Relaxed structures from a DFT study of Al(CH3CH(CH2)CH3)(acac) adsorbed on Al-terminated θ-CuAl2(001)

They can include metastable forms and reference structures, such as a clean host or a free molecule. Learned potentials proposed many of the starting structures, and made any amorphous part.

A slab (Al81C9Cu30H16O2), relaxed in rev-vdW-DF2 with the first 60 atoms held:
138
Lattice="13.5152 0 0 0 13.5152 0 0 0 27.5" pbc="T T F"
Al 2.275 0.068 6
Al 5.474 0.428 6
Al 13.447 2.275 6
Al 3.131 2.635 6
Al 7.681 2.771 6
Al 10.88 3.131 6
Al 5.338 4.978 6
Al 8.537 5.338 6
Al 13.087 5.474 6
Al 2.771 5.834 6
Al 10.744 7.681 6
Al 0.428 8.041 6
Al 4.978 8.177 6
Al 8.177 8.537 6
Al 2.635 10.384 6
Al 5.834 10.744 6
Al 10.384 10.88 6
Al 0.068 11.24 6
Al 8.041 13.087 6
Al 11.24 13.447 6
Cu 0 0 7.218
Cu 9.461 1.352 7.218
Cu 5.406 2.703 7.218
Cu 1.352 4.055 7.218
Cu 10.812 5.406 7.218
Cu 6.758 6.758 7.218
Cu 2.703 8.109 7.218
Cu 12.164 9.461 7.218
Cu 8.109 10.812 7.218
Cu 4.055 12.164 7.218
Al 3.987 0.924 8.435
Al 7.186 1.284 8.435
Al 11.736 1.419 8.435
Al 1.419 1.779 8.435
Al 9.393 3.627 8.435
Al 12.591 3.987 8.435
Al 3.627 4.122 8.435
Al 6.826 4.482 8.435
Al 1.284 6.33 8.435
Al 4.482 6.69 8.435
Al 9.033 6.826 8.435
Al 12.232 7.186 8.435
Al 6.69 9.033 8.435
Al 9.889 9.393 8.435
Al 0.924 9.529 8.435
Al 4.122 9.889 8.435
Al 12.096 11.736 8.435
Al 1.779 12.096 8.435
Al 6.33 12.232 8.435
Al 9.529 12.591 8.435
Cu 0 0 9.653
Cu 9.461 1.352 9.653
Cu 5.406 2.703 9.653
Cu 1.352 4.055 9.653
Cu 10.812 5.406 9.653
Cu 6.758 6.758 9.653
Cu 2.703 8.109 9.653
Cu 12.164 9.461 9.653
Cu 8.109 10.812 9.653
Cu 4.055 12.164 9.653
Al 5.474 0.422 10.81
Al 13.431 2.275 10.812
Al 3.127 2.596 10.8
Al 7.695 2.814 10.808
Al 10.901 3.14 10.817
Al 5.323 5 10.812
Al 8.543 5.36 10.849
Al 13.107 5.531 10.767
Al 2.784 5.841 10.803
Al 10.734 7.692 10.839
Al 4.978 8.199 10.816
Al 8.204 8.544 10.811
Al 2.612 10.377 10.784
Al 5.817 10.738 10.819
Al 10.396 10.917 10.764
Al 0.09 11.213 10.767
Al 8.012 13.108 10.809
Al 11.249 13.443 10.807
Al 2.267 0.042 10.869
Al 0.419 8.079 10.887
Cu 9.47 1.378 12.128
Cu 5.415 2.718 12.117
Cu 1.366 4.024 12.102
Cu 10.817 5.432 12.124
Cu 6.765 6.792 12.137
Cu 12.116 9.45 12.074
Cu 8.098 10.847 12.131
Cu 3.996 12.149 12.149
Cu 0.022 13.491 12.14
Cu 2.649 8.144 12.166
Al 1.232 6.294 13.014
Al 9.079 7.049 13.028
Al 1.65 11.717 13.036
Al 9.649 12.619 13.011
Al 3.97 0.943 13.099
Al 7.171 1.243 13.074
Al 11.78 1.494 13.084
Al 1.478 1.757 13.088
Al 9.352 3.664 13.093
Al 12.602 4.004 13.083
Al 3.65 4.18 13.069
Al 6.867 4.497 13.092
Al 4.462 6.677 13.091
Al 6.621 9.082 13.075
Al 4.127 9.878 13.112
Al 12.145 11.706 13.085
Al 6.29 12.288 13.091
Al 12.259 7.141 13.16
Al 9.97 9.784 13.282
Al 0.644 9.243 13.525
O 12.04 7.638 14.95
O 10.236 9.653 15.169
Al 10.242 7.794 15.312
C 13.108 8.62 15.323
H 0.959 7.021 15.866
C 12.524 9.851 15.899
C 11.26 10.336 15.855
H 10.241 12.223 15.907
H 7.592 8.775 16.044
H 7.733 6.274 16.066
C 0.51 7.92 16.318
H 13.233 10.452 16.476
H 1.329 8.592 16.622
C 10.759 11.529 16.593
H 6.211 8.068 16.912
C 7.306 8.187 16.935
C 8.019 6.833 16.981
C 9.55 7.012 16.977
H 10.044 6.032 17.113
H 11.58 12.067 17.085
H 13.473 7.61 17.224
H 10.024 11.22 17.356
H 9.856 7.629 17.844
H 7.564 8.791 17.822
H 8.023 5.025 18.203
H 6.453 5.867 18.166
C 7.545 6.016 18.185
H 7.801 6.53 19.126

A slab (Al81C9Cu30H16O2), relaxed in rev-vdW-DF2 with the first 60 atoms held:
138
Lattice="13.5152 0 0 0 13.5152 0 0 0 27.5" pbc="T T F"
Al 2.275 0.068 6
Al 5.474 0.428 6
Al 13.447 2.275 6
Al 3.131 2.635 6
Al 7.681 2.771 6
Al 10.88 3.131 6
Al 5.338 4.978 6
Al 8.537 5.338 6
Al 13.087 5.474 6
Al 2.771 5.834 6
Al 10.744 7.681 6
Al 0.428 8.041 6
Al 4.978 8.177 6
Al 8.177 8.537 6
Al 2.635 10.384 6
Al 5.834 10.744 6
Al 10.384 10.88 6
Al 0.068 11.24 6
Al 8.041 13.087 6
Al 11.24 13.447 6
Cu 0 0 7.218
Cu 9.461 1.352 7.218
Cu 5.406 2.703 7.218
Cu 1.352 4.055 7.218
Cu 10.812 5.406 7.218
Cu 6.758 6.758 7.218
Cu 2.703 8.109 7.218
Cu 12.164 9.461 7.218
Cu 8.109 10.812 7.218
Cu 4.055 12.164 7.218
Al 3.987 0.924 8.435
Al 7.186 1.284 8.435
Al 11.736 1.419 8.435
Al 1.419 1.779 8.435
Al 9.393 3.627 8.435
Al 12.591 3.987 8.435
Al 3.627 4.122 8.435
Al 6.826 4.482 8.435
Al 1.284 6.33 8.435
Al 4.482 6.69 8.435
Al 9.033 6.826 8.435
Al 12.232 7.186 8.435
Al 6.69 9.033 8.435
Al 9.889 9.393 8.435
Al 0.924 9.529 8.435
Al 4.122 9.889 8.435
Al 12.096 11.736 8.435
Al 1.779 12.096 8.435
Al 6.33 12.232 8.435
Al 9.529 12.591 8.435
Cu 0 0 9.653
Cu 9.461 1.352 9.653
Cu 5.406 2.703 9.653
Cu 1.352 4.055 9.653
Cu 10.812 5.406 9.653
Cu 6.758 6.758 9.653
Cu 2.703 8.109 9.653
Cu 12.164 9.461 9.653
Cu 8.109 10.812 9.653
Cu 4.055 12.164 9.653
Al 2.287 0.106 10.764
Al 5.495 0.401 10.768
Al 13.418 2.296 10.808
Al 3.141 2.632 10.807
Al 10.88 3.126 10.81
Al 5.322 4.977 10.811
Al 8.532 5.298 10.8
Al 13.101 5.518 10.806
Al 2.794 5.842 10.815
Al 10.728 7.703 10.811
Al 0.433 8.065 10.849
Al 4.998 8.235 10.765
Al 8.189 8.544 10.804
Al 2.621 10.395 10.841
Al 10.386 10.902 10.817
Al 0.092 11.247 10.816
Al 8.017 13.08 10.783
Al 11.224 13.441 10.821
Al 7.673 2.744 10.87
Al 5.824 10.782 10.888
Cu 13.504 0.036 12.13
Cu 9.403 1.337 12.149
Cu 5.428 2.678 12.14
Cu 1.363 4.081 12.127
Cu 10.82 5.42 12.117
Cu 6.772 6.728 12.1
Cu 2.706 8.135 12.124
Cu 12.171 9.494 12.138
Cu 4.004 12.154 12.073
Cu 8.055 10.847 12.166
Al 7.057 0.905 13.036
Al 1.541 1.807 13.01
Al 6.635 8.997 13.014
Al 0.966 9.744 13.043
Al 4.036 0.893 13.086
Al 11.698 1.481 13.088
Al 9.373 3.647 13.097
Al 12.579 3.951 13.075
Al 3.673 4.198 13.085
Al 6.881 4.461 13.089
Al 1.239 6.366 13.085
Al 4.495 6.707 13.079
Al 9.054 6.88 13.069
Al 12.271 7.199 13.091
Al 9.865 9.375 13.087
Al 12.035 11.784 13.087
Al 9.538 12.58 13.108
Al 4.146 9.846 13.157
Al 1.858 12.49 13.286
Al 6.05 11.947 13.524
O 3.923 10.352 14.94
O 2.12 12.363 15.176
Al 2.127 10.505 15.326
C 4.994 11.326 15.319
H 3.058 7.782 15.812
H 2.133 1.421 15.903
H 6.346 9.718 15.867
C 4.415 12.561 15.891
C 3.152 13.048 15.851
H 0.598 7.99 16.187
C 5.903 10.621 16.318
H 5.128 13.164 16.461
C 2.659 0.731 16.587
H 6.725 11.286 16.625
H 2.454 6.408 16.763
C 2.601 7.499 16.776
C 1.283 8.239 17.023
C 1.491 9.766 17.035
H 3.486 1.273 17.065
H 5.345 10.315 17.221
H 0.539 10.271 17.284
H 1.934 0.429 17.362
H 3.333 7.733 17.568
H 2.202 10.036 17.841
H 0.448 6.661 18.288
C 0.627 7.747 18.316
H 13.176 8.247 18.486
H 1.273 7.962 19.183

A slab (Al81C9Cu30H16O2), relaxed in rev-vdW-DF2 with the first 60 atoms held:
138
Lattice="13.5152 0 0 0 13.5152 0 0 0 27.5" pbc="T T F"
Al 2.275 0.068 6
Al 5.474 0.428 6
Al 13.447 2.275 6
Al 3.131 2.635 6
Al 7.681 2.771 6
Al 10.88 3.131 6
Al 5.338 4.978 6
Al 8.537 5.338 6
Al 13.087 5.474 6
Al 2.771 5.834 6
Al 10.744 7.681 6
Al 0.428 8.041 6
Al 4.978 8.177 6
Al 8.177 8.537 6
Al 2.635 10.384 6
Al 5.834 10.744 6
Al 10.384 10.88 6
Al 0.068 11.24 6
Al 8.041 13.087 6
Al 11.24 13.447 6
Cu 0 0 7.218
Cu 9.461 1.352 7.218
Cu 5.406 2.703 7.218
Cu 1.352 4.055 7.218
Cu 10.812 5.406 7.218
Cu 6.758 6.758 7.218
Cu 2.703 8.109 7.218
Cu 12.164 9.461 7.218
Cu 8.109 10.812 7.218
Cu 4.055 12.164 7.218
Al 3.987 0.924 8.435
Al 7.186 1.284 8.435
Al 11.736 1.419 8.435
Al 1.419 1.779 8.435
Al 9.393 3.627 8.435
Al 12.591 3.987 8.435
Al 3.627 4.122 8.435
Al 6.826 4.482 8.435
Al 1.284 6.33 8.435
Al 4.482 6.69 8.435
Al 9.033 6.826 8.435
Al 12.232 7.186 8.435
Al 6.69 9.033 8.435
Al 9.889 9.393 8.435
Al 0.924 9.529 8.435
Al 4.122 9.889 8.435
Al 12.096 11.736 8.435
Al 1.779 12.096 8.435
Al 6.33 12.232 8.435
Al 9.529 12.591 8.435
Cu 0 0 9.653
Cu 9.461 1.352 9.653
Cu 5.406 2.703 9.653
Cu 1.352 4.055 9.653
Cu 10.812 5.406 9.653
Cu 6.758 6.758 9.653
Cu 2.703 8.109 9.653
Cu 12.164 9.461 9.653
Cu 8.109 10.812 9.653
Cu 4.055 12.164 9.653
Al 2.288 0.092 10.777
Al 5.498 0.432 10.808
Al 13.42 2.277 10.786
Al 3.119 2.62 10.806
Al 7.673 2.777 10.817
Al 10.882 3.098 10.788
Al 5.291 4.992 10.815
Al 8.509 5.299 10.789
Al 13.13 5.504 10.789
Al 2.754 5.844 10.802
Al 10.698 7.692 10.778
Al 4.975 8.206 10.81
Al 8.166 8.523 10.816
Al 2.628 10.409 10.783
Al 5.833 10.729 10.808
Al 10.397 10.873 10.842
Al 0.099 11.226 10.828
Al 8.023 13.085 10.808
Al 11.222 13.421 10.785
Al 0.446 8.052 10.935
Cu 13.511 0.021 12.09
Cu 9.432 1.332 12.108
Cu 5.395 2.714 12.134
Cu 1.325 4.062 12.121
Cu 10.774 5.337 12.082
Cu 6.739 6.755 12.125
Cu 2.697 8.131 12.137
Cu 8.111 10.798 12.132
Cu 4.095 12.195 12.088
Cu 12.196 9.436 12.258
Al 12.285 6.975 12.905
Al 12.524 3.819 12.978
Al 3.929 0.947 13.075
Al 7.156 1.234 13.091
Al 11.69 1.354 13.124
Al 1.439 1.775 13.077
Al 9.347 3.592 13.098
Al 3.622 4.148 13.078
Al 6.88 4.471 13.083
Al 4.476 6.667 13.08
Al 9.023 6.758 13.097
Al 6.609 9.052 13.093
Al 9.8 9.244 13.052
Al 1.113 9.741 13.145
Al 4.139 9.934 13.088
Al 12.049 11.816 13.059
Al 1.847 12.232 13.088
Al 6.348 12.256 13.097
Al 9.557 12.576 13.078
Al 1.662 6.207 13.331
O 12.78 7.199 14.667
Al 12.339 9.02 14.785
O 0.606 9.509 14.959
C 0.567 6.57 15.097
H 13.127 4.611 15.275
H 10.147 11.094 15.729
C 0.202 5.32 15.88
C 1.367 7.489 15.942
C 1.405 8.832 15.892
H 12.527 11.843 15.998
H 2.875 10.37 16.114
H 1.112 4.791 16.205
H 10.464 8.641 16.42
C 11.281 9.386 16.41
C 10.708 10.794 16.638
H 2.02 7.001 16.671
C 2.218 9.743 16.742
H 13.116 5.579 16.77
C 11.824 11.819 16.85
H 11.421 12.836 16.975
H 11.941 9.115 17.26
H 1.567 10.431 17.307
H 2.839 9.176 17.448
H 8.89 10.118 17.639
C 9.721 10.819 17.809
H 12.408 11.57 17.752
H 9.295 11.825 17.954
H 10.223 10.525 18.746

A slab (Al81C9Cu30H16O2), relaxed in rev-vdW-DF2 with the first 60 atoms held:
138
Lattice="13.5152 0 0 0 13.5152 0 0 0 27.5" pbc="T T F"
Al 2.275 0.068 6
Al 5.474 0.428 6
Al 13.447 2.275 6
Al 3.131 2.635 6
Al 7.681 2.771 6
Al 10.88 3.131 6
Al 5.338 4.978 6
Al 8.537 5.338 6
Al 13.087 5.474 6
Al 2.771 5.834 6
Al 10.744 7.681 6
Al 0.428 8.041 6
Al 4.978 8.177 6
Al 8.177 8.537 6
Al 2.635 10.384 6
Al 5.834 10.744 6
Al 10.384 10.88 6
Al 0.068 11.24 6
Al 8.041 13.087 6
Al 11.24 13.447 6
Cu 0 0 7.218
Cu 9.461 1.352 7.218
Cu 5.406 2.703 7.218
Cu 1.352 4.055 7.218
Cu 10.812 5.406 7.218
Cu 6.758 6.758 7.218
Cu 2.703 8.109 7.218
Cu 12.164 9.461 7.218
Cu 8.109 10.812 7.218
Cu 4.055 12.164 7.218
Al 3.987 0.924 8.435
Al 7.186 1.284 8.435
Al 11.736 1.419 8.435
Al 1.419 1.779 8.435
Al 9.393 3.627 8.435
Al 12.591 3.987 8.435
Al 3.627 4.122 8.435
Al 6.826 4.482 8.435
Al 1.284 6.33 8.435
Al 4.482 6.69 8.435
Al 9.033 6.826 8.435
Al 12.232 7.186 8.435
Al 6.69 9.033 8.435
Al 9.889 9.393 8.435
Al 0.924 9.529 8.435
Al 4.122 9.889 8.435
Al 12.096 11.736 8.435
Al 1.779 12.096 8.435
Al 6.33 12.232 8.435
Al 9.529 12.591 8.435
Cu 0 0 9.653
Cu 9.461 1.352 9.653
Cu 5.406 2.703 9.653
Cu 1.352 4.055 9.653
Cu 10.812 5.406 9.653
Cu 6.758 6.758 9.653
Cu 2.703 8.109 9.653
Cu 12.164 9.461 9.653
Cu 8.109 10.812 9.653
Cu 4.055 12.164 9.653
Al 2.268 0.091 10.784
Al 3.103 2.613 10.767
Al 7.681 2.787 10.812
Al 10.937 3.111 10.767
Al 5.334 4.969 10.807
Al 8.546 5.317 10.817
Al 13.098 5.484 10.838
Al 2.808 5.822 10.764
Al 10.766 7.676 10.849
Al 0.435 8.014 10.81
Al 4.998 8.207 10.808
Al 8.22 8.523 10.808
Al 2.629 10.402 10.819
Al 5.828 10.745 10.81
Al 10.406 10.896 10.812
Al 0.09 11.241 10.815
Al 8.002 13.092 10.8
Al 11.247 13.434 10.803
Al 5.448 0.436 10.869
Al 13.484 2.284 10.887
Cu 9.431 1.337 12.102
Cu 5.382 2.68 12.14
Cu 1.34 4.102 12.074
Cu 10.838 5.401 12.124
Cu 6.784 6.748 12.127
Cu 2.738 8.12 12.131
Cu 12.198 9.452 12.137
Cu 8.124 10.803 12.117
Cu 4.04 12.223 12.149
Cu 0.034 0.054 12.165
Al 3.607 1.054 13.036
Al 11.7 1.471 13.013
Al 4.51 6.569 13.01
Al 12.457 7.138 13.027
Al 7.163 1.225 13.088
Al 9.41 3.616 13.083
Al 3.597 4.073 13.084
Al 6.9 4.438 13.084
Al 9.07 6.867 13.093
Al 6.649 9.048 13.074
Al 9.904 9.351 13.093
Al 0.974 9.599 13.072
Al 4.178 9.929 13.091
Al 12.083 11.756 13.09
Al 1.77 12.093 13.112
Al 6.349 12.248 13.099
Al 9.586 12.569 13.069
Al 12.547 3.96 13.161
Al 1.677 6.247 13.284
Al 1.132 2.059 13.526
O 13.043 4.179 14.952
O 1.546 5.98 15.172
C 0.509 3.11 15.324
Al 13.202 5.976 15.312
H 12.423 1.746 15.865
C 1.74 3.691 15.899
C 2.228 4.954 15.855
H 4.117 5.968 15.907
H 0.625 8.641 15.981
H 11.643 8.471 16.061
C 13.322 2.192 16.318
H 2.341 2.98 16.475
H 0.477 1.372 16.621
C 3.423 5.451 16.593
H 13.435 10.026 16.843
C 0.054 8.933 16.881
C 12.423 6.675 16.976
C 12.226 8.204 16.966
H 3.961 4.627 17.081
H 11.451 6.17 17.129
H 13.014 2.743 17.224
H 3.119 6.185 17.358
H 13.055 6.386 17.84
H 0.681 8.696 17.757
H 10.445 8.193 18.229
C 11.429 8.684 18.182
H 11.266 9.773 18.152
H 11.968 8.448 19.115
